Relaxed crystal structures

TaOs3 (P63/mmc), relaxed in r2SCAN:
{"group": "P6_3/mmc", "cell": {"a": 5.568, "c": 4.441}, "sites": [["Ta", "2c", "1/3", "2/3", 0.25], ["Os", "6h", 0.8347, 0.6694, 0.25]]}

TaCu3 (P4/mmm), relaxed in r2SCAN:
{"group": "P4/mmm", "cell": {"a": 2.836, "c": 6.524}, "sites": [["Ta", "1a", 0, 0, 0], ["Cu", "1b", 0, 0, 0.5], ["Cu", "2h", 0.5, 0.5, 0.2816]]}

TaCu3 (Fm-3m), relaxed in r2SCAN:
{"group": "Fm-3m", "cell": {"a": 5.927}, "sites": [["Ta", "4a", 0, 0, 0], ["Cu", "4b", 0.5, 0.5, 0.5], ["Cu", "8c", 0.25, 0.25, 0.25]]}

TiCu3 (Fm-3m), no spin, relaxed in r2SCAN:
{"group": "Fm-3m", "cell": {"a": 5.864}, "sites": [["Ti", "4a", 0, 0, 0], ["Cu", "4b", 0.5, 0.5, 0.5], ["Cu", "8c", 0.25, 0.25, 0.25]]}

TaAg3 (I4/mmm), no spin, relaxed in r2SCAN:
{"group": "I4/mmm", "cell": {"a": 4.371, "c": 7.147}, "sites": [["Ta", "2a", 0, 0, 0], ["Ag", "2b", 0, 0, 0.5], ["Ag", "4d", 0, 0.5, 0.25]]}

HfZn3 (Pm-3m), no spin, relaxed in r2SCAN:
{"group": "Pm-3m", "cell": {"a": 3.998}, "sites": [["Hf", "1a", 0, 0, 0], ["Zn", "3c", 0, 0.5, 0.5]]}
